Relaxed crystal structures

SrSc3As3 (P63/mmc), relaxed in r2SCAN:
{"group": "P6_3/mmc", "cell": {"a": 4.37, "c": 23.022}, "sites": [["Sr", "2a", 0, 0, 0], ["Sc", "2b", 0, 0, 0.25], ["Sc", "4f", "1/3", "2/3", 0.1328], ["As", "2c", "1/3", "2/3", 0.25], ["As", "4f", "1/3", "2/3", 0.5874]]}

SrSc3As3 (Pnma), relaxed in r2SCAN:
{"group": "Pnma", "cell": {"a": 14.25, "b": 4.136, "c": 11.671}, "sites": [["Sr", "4c", 0.7474, 0.75, 0.9693], ["Sc", "4c", 0.5259, 0.25, 0.1517], ["Sc", "4c", 0.9639, 0.25, 0.9018], ["Sc", "4c", 0.6592, 0.25, 0.7371], ["As", "4c", 0.8445, 0.25, 0.7356], ["As", "4c", 0.5909, 0.25, 0.9367], ["As", "4c", 0.9185, 0.25, 0.1311]]}

SrSc3As3 (R-3c), relaxed in r2SCAN:
{"group": "R-3c", "cell": {"a": 12.548, "c": 7.034}, "sites": [["Sr", "6b", 0, 0, 0], ["Sc", "18e", 0.4469, 0, 0.25], ["As", "18e", 0.2106, 0, 0.25]]}

SrLa3As3 (R3c), no spin, relaxed in r2SCAN:
{"group": "R3c", "cell": {"a": 13.105, "c": 8.088}, "sites": [["Sr", "6a", 0, 0, 0.164], ["La", "18b", 0.878, 0.2561, 0.6556], ["As", "18b", 0.8273, 0.0416, 0.4524]]}

SrSc3As3 (Cmcm), relaxed in r2SCAN:
{"group": "Cmcm", "cell": {"a": 3.841, "b": 14.038, "c": 12.229}, "sites": [["Sr", "4a", 0, 0, 0], ["Sc", "4c", 0, 0.9031, 0.25], ["Sc", "8f", 0, 0.707, 0.1216], ["As", "4c", 0, 0.1054, 0.25], ["As", "8f", 0, 0.3488, 0.0947]]}

SrSc3As3 (P4/mmm), relaxed in r2SCAN:
{"group": "P4/mmm", "cell": {"a": 3.882, "c": 127.709}, "sites": [["As", "1a", 0, 0, 0], ["Sc", "1c", 0.5, 0.5, 0], ["Sc", "2g", 0, 0, 0.0214], ["As", "2h", 0.5, 0.5, 0.0214], ["As", "2g", 0, 0, 0.0428], ["Sc", "2h", 0.5, 0.5, 0.0428], ["Sc", "2g", 0, 0, 0.0642], ["As", "2h", 0.5, 0.5, 0.0642], ["As", "2g", 0, 0, 0.0857], ["Sc", "2h", 0.5, 0.5, 0.0856], ["Sc", "2g", 0, 0, 0.1071], ["As", "2h", 0.5, 0.5, 0.1071], ["As", "2g", 0, 0, 0.1285], ["Sc", "2h", 0.5, 0.5, 0.1285], ["Sc", "2g", 0, 0, 0.1499], ["As", "2h", 0.5, 0.5, 0.1499], ["As", "2g", 0, 0, 0.1713], ["Sc", "2h", 0.5, 0.5, 0.1713], ["Sc", "2g", 0, 0, 0.1927], ["As", "2h", 0.5, 0.5, 0.1927], ["As", "2g", 0, 0, 0.2141], ["Sc", "2h", 0.5, 0.5, 0.2142], ["Sc", "2g", 0, 0, 0.2356], ["As", "2h", 0.5, 0.5, 0.2355], ["As", "2g", 0, 0, 0.257], ["Sc", "2h", 0.5, 0.5, 0.257], ["Sc", "2g", 0, 0, 0.2783], ["As", "2h", 0.5, 0.5, 0.2783], ["As", "2g", 0, 0, 0.2998], ["Sc", "2h", 0.5, 0.5, 0.2996], ["Sc", "2g", 0, 0, 0.321], ["As", "2h", 0.5, 0.5, 0.3211], ["As", "2g", 0, 0, 0.3432], ["Sc", "2h", 0.5, 0.5, 0.3417], ["Sr", "2g", 0, 0, 0.367], ["Sr", "2h", 0.5, 0.5, 0.3938], ["Sr", "2g", 0, 0, 0.4205], ["Sr", "2h", 0.5, 0.5, 0.4471], ["Sr", "2g", 0, 0, 0.4736], ["Sr", "1d", 0.5, 0.5, 0.5]]}

SrSc3As3 (R3m), relaxed in r2SCAN:
{"group": "R3m", "cell": {"a": 4.228, "c": 32.926}, "sites": [["As", "3a", 0, 0, 0], ["Sr", "3a", 0, 0, 0.3913], ["As", "3a", 0, 0, 0.7895], ["Sc", "3a", 0, 0, 0.1522], ["Sc", "3a", 0, 0, 0.8798], ["As", "3a", 0, 0, 0.2431], ["Sc", "3a", 0, 0, 0.6275]]}

SrSc3As3 (P4/nmm), relaxed in r2SCAN:
{"group": "P4/nmm", "origin": 2, "cell": {"a": 3.874, "c": 23.311}, "sites": [["Sr", "2c", 0.25, 0.25, 0.4278], ["As", "2c", 0.25, 0.25, 0.2976], ["Sc", "2c", 0.25, 0.25, 0.1749], ["As", "2c", 0.25, 0.25, 0.0591], ["Sc", "2c", 0.25, 0.25, 0.9424], ["As", "2c", 0.25, 0.25, 0.8245], ["Sc", "2c", 0.25, 0.25, 0.7123]]}

SrSc3As3 (P3m1), relaxed in r2SCAN:
{"group": "P3m1", "cell": {"a": 3.942, "c": 25.759}, "sites": [["Sc", "1a", 0, 0, 0], ["As", "1b", "1/3", "2/3", 0.0523], ["Sc", "1c", "2/3", "1/3", 0.1165], ["As", "1a", 0, 0, 0.1741], ["Sc", "1b", "1/3", "2/3", 0.2355], ["As", "1c", "2/3", "1/3", 0.2951], ["Sc", "1a", 0, 0, 0.3559], ["As", "1b", "1/3", "2/3", 0.416], ["Sc", "1c", "2/3", "1/3", 0.4771], ["As", "1a", 0, 0, 0.537], ["Sc", "1b", "1/3", "2/3", 0.5986], ["As", "1c", "2/3", "1/3", 0.6572], ["Sr", "1a", 0, 0, 0.7306], ["Sr", "1b", "1/3", "2/3", 0.884]]}

SrSc3As3 (P21/m), relaxed in r2SCAN:
{"group": "P2_1/m", "cell": {"a": 6.626, "b": 4.007, "c": 13.022, "beta": 93.96}, "sites": [["Sc", "2e", 0.5249, 0.25, 0.7806], ["As", "2e", 0.3965, 0.75, 0.8879], ["Sc", "2e", 0.2364, 0.25, 0.0047], ["As", "2e", 0.1019, 0.75, 0.1305], ["Sc", "2e", 0.9295, 0.25, 0.2386], ["As", "2e", 0.7803, 0.75, 0.3682], ["Sr", "2e", 0.7614, 0.25, 0.542]]}

SrSc3As3 (P4/nmm), relaxed in r2SCAN:
{"group": "P4/nmm", "origin": 2, "cell": {"a": 4.107, "c": 19.518}, "sites": [["Sc", "2a", 0.75, 0.25, 0], ["As", "2c", 0.25, 0.25, 0.1045], ["Sc", "2c", 0.25, 0.25, 0.2726], ["As", "2c", 0.25, 0.25, 0.4043], ["Sr", "2c", 0.25, 0.25, 0.5748], ["As", "2c", 0.25, 0.25, 0.7354], ["Sc", "2c", 0.25, 0.25, 0.8653]]}

SrSc3As3 (P4/mmm), relaxed in r2SCAN:
{"group": "P4/mmm", "cell": {"a": 3.86, "c": 11.706}, "sites": [["Sc", "1a", 0, 0, 0], ["As", "1c", 0.5, 0.5, 0], ["As", "2g", 0, 0, 0.241], ["Sc", "2h", 0.5, 0.5, 0.2248], ["Sr", "1b", 0, 0, 0.5]]}

SrSc3As3 (C2/m), relaxed in r2SCAN:
{"group": "C2/m", "cell": {"a": 14.641, "b": 3.953, "c": 11.451, "beta": 90.09}, "sites": [["Sc", "2a", 0, 0, 0], ["Sc", "2c", 0, 0, 0.5], ["Sc", "4i", 0.6575, 0, 0.9398], ["Sc", "4i", 0.5492, 0, 0.216], ["Sr", "4i", 0.2672, 0, 0.3478], ["As", "4i", 0.1622, 0, 0.1086], ["As", "4i", 0.9147, 0, 0.2206], ["As", "4i", 0.6171, 0, 0.4294]]}

SrSc3As3 (C2/m), relaxed in r2SCAN:
{"group": "C2/m", "cell": {"a": 14.613, "b": 3.96, "c": 22.977, "beta": 90.06}, "sites": [["Sr", "2a", 0, 0, 0], ["Sr", "2c", 0, 0, 0.5], ["Sr", "4i", 0.5372, 0, 0.3464], ["Sc", "4i", 0.2659, 0, 0.1667], ["Sc", "4i", 0.9226, 0, 0.1404], ["Sc", "4i", 0.607, 0, 0.1984], ["Sc", "4i", 0.8144, 0, 0.2788], ["Sc", "4i", 0.7138, 0, 0.0598], ["Sc", "4i", 0.2763, 0, 0.4334], ["As", "4i", 0.4273, 0, 0.2234], ["As", "4i", 0.103, 0, 0.1138], ["As", "4i", 0.1789, 0, 0.2739], ["As", "4i", 0.3498, 0, 0.0568], ["As", "4i", 0.8854, 0, 0.3827], ["As", "4i", 0.6529, 0, 0.4582]]}

SrSc3As3 (C2/m), relaxed in r2SCAN:
{"group": "C2/m", "cell": {"a": 27.24, "b": 3.951, "c": 14.632, "beta": 122.44}, "sites": [["Sc", "2a", 0, 0, 0], ["Sc", "2d", 0, 0.5, 0.5], ["Sc", "4i", 0.2361, 0, 0.2429], ["Sc", "4i", 0.4674, 0, 0.8097], ["Sc", "4i", 0.9727, 0, 0.315], ["Sc", "4i", 0.11, 0, 0.5643], ["Sc", "4i", 0.6054, 0, 0.0526], ["Sr", "4i", 0.1734, 0, 0.9032], ["Sr", "4i", 0.6748, 0, 0.4111], ["As", "4i", 0.0518, 0, 0.8883], ["As", "4i", 0.557, 0, 0.3963], ["As", "4i", 0.1126, 0, 0.1956], ["As", "4i", 0.6064, 0, 0.695], ["As", "4i", 0.217, 0, 0.6024], ["As", "4i", 0.7122, 0, 0.0941]]}
